Relaxed point defects in HgZn2Te3 (Cc)

Each is one defect in a periodic cell, named by the atoms that it adds and removes. Nearby atoms may have rearranged, and its site needn't be the most stable one. Unless it was free, the lattice is the bulk crystal's, which may come from another functional.

One interstitial Br atom (BrHg8Te24Zn16, charge -1), loosely relaxed in r2SCAN+rVV10:
49
Lattice="-6.3148 6.6098 7.174 -6.3148 -6.6098 7.174 8.904 6.6098 7.1857" pbc="T T T"
Te 0.142 1.141 2.767
Hg -1.364 -1.101 3.562
Zn -0.997 3.26 3.757
Te 2.411 1.128 6.207
Te -4.993 -3.123 6.285
Te -5.174 1.112 6.291
Te -1.197 -1.237 6.366
Te -1.152 3.503 6.357
Te 2.585 5.37 6.371
Te -5.076 5.446 6.471
Hg -2.445 1.125 7.065
Zn -6.322 -1.062 7.239
Zn 5.047 5.587 7.227
Zn 1.32 3.258 7.251
Zn -2.569 5.565 7.261
Te -6.349 3.245 9.727
Te -2.509 -3.466 9.823
Te -6.449 -1.077 9.873
Te -2.618 1.301 9.883
Te 1.343 3.098 9.885
Te -2.472 5.529 9.862
Te 4.876 5.531 9.859
Te 1.382 8.069 9.909
Zn -3.906 3.435 10.565
Hg 0.332 5.591 10.594
Hg -3.754 -1.114 10.691
Zn -7.516 1.169 10.808
Zn 3.794 3.336 10.842
Zn -3.72 7.64 10.776
Zn -0.241 1.17 10.874
Zn 3.808 7.739 10.865
Te -3.892 3.43 13.131
Te -7.699 1.093 13.436
Te 0.186 5.438 13.423
Te 0.041 10.14 13.421
Te -0.22 1.224 13.499
Hg -4.979 1.151 14.243
Hg 2.465 1.24 14.288
Zn -1.377 3.461 14.338
Hg -1.177 7.766 14.274
Zn 2.497 9.885 14.291
Zn -8.833 3.277 14.361
Zn -5.007 5.541 14.518
Br -2.625 5.189 15.598
Te -0.794 2.887 17.182
Te -5.375 5.706 17.19
Te -1.073 7.946 17.193
Zn -6.405 3.5 17.95
Hg -1.576 5.349 18.235

One interstitial Br atom (BrHg8Te24Zn16, charge +1), loosely relaxed in r2SCAN+rVV10:
49
Lattice="-6.3148 6.6098 7.174 -6.3148 -6.6098 7.174 8.904 6.6098 7.1857" pbc="T T T"
Te 0.008 1.228 2.823
Hg -1.254 -1.158 3.563
Zn -1.302 3.345 3.655
Te 1.83 1.068 5.982
Te -4.995 -3.265 6.343
Te -5.202 1.045 6.311
Te -1.352 3.5 6.285
Te -1.389 -1.31 6.389
Te 2.537 5.302 6.392
Te -5.039 5.438 6.463
Hg -2.512 1.122 7.164
Zn 1.079 3.298 7.209
Zn -6.244 -1.182 7.27
Zn -6.211 3.274 7.26
Zn 4.947 5.487 7.332
Zn -2.577 5.583 7.254
Te 1.395 3.064 9.835
Te -2.391 -3.443 9.884
Te -6.41 -1.131 9.882
Te -6.204 3.163 9.889
Te -2.583 5.503 9.875
Te 4.949 5.49 9.932
Te -2.477 1.237 9.991
Te 1.348 7.86 10.011
Hg 0.136 5.409 10.562
Zn -3.747 7.701 10.634
Hg -3.725 -1.139 10.729
Zn -0.014 1.067 10.824
Zn -3.755 3.355 10.833
Zn -7.402 1.069 10.886
Zn 3.848 3.302 10.897
Zn 3.81 7.672 10.867
Te 0.234 10.286 13.412
Te -0.198 1.045 13.468
Te -7.605 1.058 13.501
Te -3.747 3.493 13.468
Te 0.229 5.044 13.472
Hg -0.088 7.664 13.684
Hg -4.924 1.115 14.364
Hg 2.435 1.122 14.367
Zn -8.86 3.149 14.427
Zn -5.258 5.439 14.364
Zn -1.361 3.212 14.503
Br -2.582 7.716 15.023
Te -5.077 5.581 16.987
Te -1.182 3.137 17.107
Te -1.02 7.843 17.404
Zn -6.221 3.439 17.911
Hg -2.409 5.486 18.008

One interstitial Br atom (BrHg8Te24Zn16, atomic moments summing to 0.7 μB), loosely relaxed in r2SCAN+rVV10:
49
Lattice="-6.3148 6.6098 7.174 -6.3148 -6.6098 7.174 8.904 6.6098 7.1857" pbc="T T T"
Te 0.065 1.273 2.868
Hg -1.149 -1.15 3.527
Te -2.384 3.422 5.739
Te -5.349 1.014 6.25
Te 2.768 5.373 6.345
Te -4.85 -3.096 6.435
Te -1.166 -1.258 6.378
Te -5.347 5.542 6.426
Hg -2.626 0.963 7.104
Zn -2.853 5.642 7.217
Zn 5.185 5.555 7.255
Zn 1.964 3.224 7.57
Br -0.333 3.917 7.678
Te -6.233 3.108 9.84
Te -2.389 -3.478 9.917
Te -6.34 -1.078 9.888
Te -2.38 1.325 9.905
Te 5.063 5.531 9.891
Te -2.648 5.57 9.871
Te 1.327 7.807 9.97
Te 1.688 3.114 10.201
Zn -7.648 -3.221 10.564
Hg -3.586 -1.068 10.652
Hg 0.097 5.412 10.732
Zn -7.557 1.053 10.83
Zn 0.098 1.101 10.793
Zn -3.784 3.379 10.76
Zn 3.802 7.664 10.808
Zn 0.066 9.943 10.833
Zn -3.776 7.721 10.868
Zn 4.129 3.348 11.026
Te -0.117 1.132 13.424
Te -3.855 3.397 13.391
Te -7.703 1.013 13.455
Te -3.809 7.646 13.502
Te 0.094 10.046 13.472
Te 0.047 5.264 13.582
Hg -5.014 0.983 14.329
Zn -1.427 3.227 14.28
Hg -1.09 7.675 14.339
Hg 2.479 1.367 14.4
Zn -5.032 5.51 14.432
Zn 2.5 5.473 14.448
Zn 2.544 9.851 14.388
Zn -8.698 3.221 14.471
Te -1.279 3.126 16.878
Te -5.13 5.507 17.045
Te -1.11 7.799 17.186
Hg -2.445 5.451 17.957
